Hexagonal CsCaAt3 from first principles

The starting structure is a guess, made by putting other elements into another crystal's structure, with its cell estimated from like compounds, by learned potentials and a fit to DFT's volumes.

The geometry is from r2SCAN (our DFT code, 620 eV cutoff) under symmetry constraints. Values from PBEsol (our DFT code) and AM05+SOC (VASP) follow a separate relaxation.

Computing times, on virtual CPUs of a shared AMD EPYC server
Method | k-points | One run
r2SCAN (our DFT code) | 3×3×3 | 50 s on 2 CPUs
PBEsol (our DFT code) | 3×3×3 | 54 s on 1 CPU
AM05+SOC (VASP) | 3×3×3 | not given
r2SCAN+D3(BJ)-ATM (our DFT code) | 3×3×3 | 27 s on 2 CPUs
HLE17 (VASP) | 3×3×3 | not given
HSE06 (VASP) | 2×2×2 | not given
DD-r2SCANH (VASP) | 2×2×2 | not given
One run is the wall time to compute the 10-atom cell from scratch, at fixed geometry with those k-points, plus any analysis of its bands, orbitals and charges, which differs between methods. One run of DD-r2SCANH (VASP) leaves out the run for its permittivity.

Spin-orbit coupling splits the 6p bands of At by 2 eV or more, so the gaps, masses and densities of states of a method without it are rough.

data_CsCaAt3
_symmetry_space_group_name_H-M 'P63/mmc'
_symmetry_Int_Tables_number 194
_cell_length_a 8.716
_cell_length_b 8.716
_cell_length_c 7.704
_cell_angle_alpha 90
_cell_angle_beta 90
_cell_angle_gamma 120
loop_
_atom_site_label
_atom_site_fract_x
_atom_site_fract_y
_atom_site_fract_z
Ca1 0 0 0
Cs1 0.6667 0.3333 0.25
At1 0.1707 0.3414 0.25

Property | r2SCAN | PBEsol | AM05+SOC
Band gap (eV) | 3.32 | 2.60 | 2.02
Formation energy (eV/atom) | −1.873 | −1.563 | −1.269
Volume per atom (Å³) | 50.69 | 47.52 | 51.35
Harmonic-mean electron mass (m_e) | 0.285 | 0.232 | n/a
Harmonic-mean hole mass (m_e) | 0.89 | 0.76 | n/a

In r2SCAN the gap is direct; the valence edge is mainly At p. HLE17 in the program VASP disagrees on the harmonic-mean electron mass, giving 1.074 m_e. The hybrid DD-r2SCANH in the program VASP disagrees on the band gap, giving 4.76 eV.

At 0 K, r2SCAN finds a vibration that is very soft or unstable.